Computed properties of La3Ni2N3SbP (Cmcm)

This crystal was built from La3Ni2N3P2 (I4/mmm; itself a constructed crystal) by replacing 50% of the P by Sb in an ordered pattern.

The geometry is from r2SCAN (our DFT code, 500 eV cutoff) under symmetry constraints. Values from the hybrid HSE06 (our DFT code) and PBEsol (our DFT code) follow a separate relaxation.

Computing times, on virtual CPUs of a shared AMD EPYC server
Method | k-points | One run
r2SCAN (our DFT code) | 6×6×6 | 2.2 min on 2 CPUs
r2SCAN (VASP) | 6×6×6 | not given
PBEsol (our DFT code) | 6×6×6 | 2.3 min on 1 CPU
r2SCAN+rVV10 (our DFT code) | 6×6×6 | 1.8 min on 2 CPUs
HSE06 (our DFT code) | 6×6×6 | 1.8 min on 16 CPUs
HSE03 (our DFT code) | 6×6×6 | 1.9 min on 16 CPUs
PBEsol+DMFT (w2dynamics) | 6×6×6 | not given
One run is the wall time to compute the 20-atom cell from scratch, at fixed geometry with those k-points, plus any analysis of its bands, orbitals and charges, which differs between methods. DMFT's k-points and times are for primitive cells, which can have fewer atoms, and one run covers its bands and all the iterations of its loop.

The properties listed below are for a state with no moment on Ni. The formation energy's elemental references include orthorhombic P. HSE06 tends to make a metal's bands too wide and its moments too large, so a GGA is often nearer to measurement. The density of states is a broadened average over interpolated bands, and can be 20% or more from the value at the Fermi level itself.

The crystal is orthorhombic (Cmcm). Its primitive cell in extended XYZ format, in Å:
20
Lattice="-3.8259 3.8259 0 -4.0401 -4.0401 0 2.0201 2.0201 11.0362" pbc="T T T"
N 0 0 11.01
N -1.913 1.913 0.027
N 0 0 2.279
N -3.933 -0.107 2.538
N -1.913 1.913 8.757
N -2.02 -2.02 8.498
Sb 0 0 4.364
Sb -1.913 1.913 6.673
P -3.933 -0.107 4.245
P -2.02 -2.02 6.791
Ni -4.045 1.694 5.518
Ni -3.821 -1.908 5.518
Ni -5.734 0.005 5.518
Ni -2.132 -0.219 5.518
La -2.02 -2.02 10.991
La -3.933 -0.107 0.045
La 0 0 8.499
La -3.933 -0.107 8.424
La -1.913 1.913 2.537
La -2.02 -2.02 2.613

Property | r2SCAN | HSE06 | PBEsol
Formation energy (eV/atom) | −1.135 | −1.059 | −1.071
Volume per atom (Å³) | 17.06 | 16.86 | 16.63
Density of states within 0.4 eV of E_F (states/eV per atom) | 0.31 | 0.23 | 0.34

It has no band gap in r2SCAN. It has none in HSE06 or HSE03 either. Dynamical mean-field theory (PBEsol+DMFT in w2dynamics; U = 8.9 eV and J = 0.93 eV on Ni d; a static U of 6 eV on N p and 2 eV on P p and 2 eV on Sb p; no 4f states) describes the paramagnet at 600 K. Such results depend on U and J, and some true Mott insulators stay metals. The paramagnet is a Fermi liquid. It has a mass enhancement of 1.0 and no large unscreened d moment.

At 0 K, the machine-learned potential PET-OMat-S finds it unstable, with imaginary vibration at the zone centre (down to 81i cm⁻¹). Its r2SCAN energy of mixing from La3Ni2N3P2 and La3Ni2N3Sb2 in the I4/mmm structure is +13 meV/atom.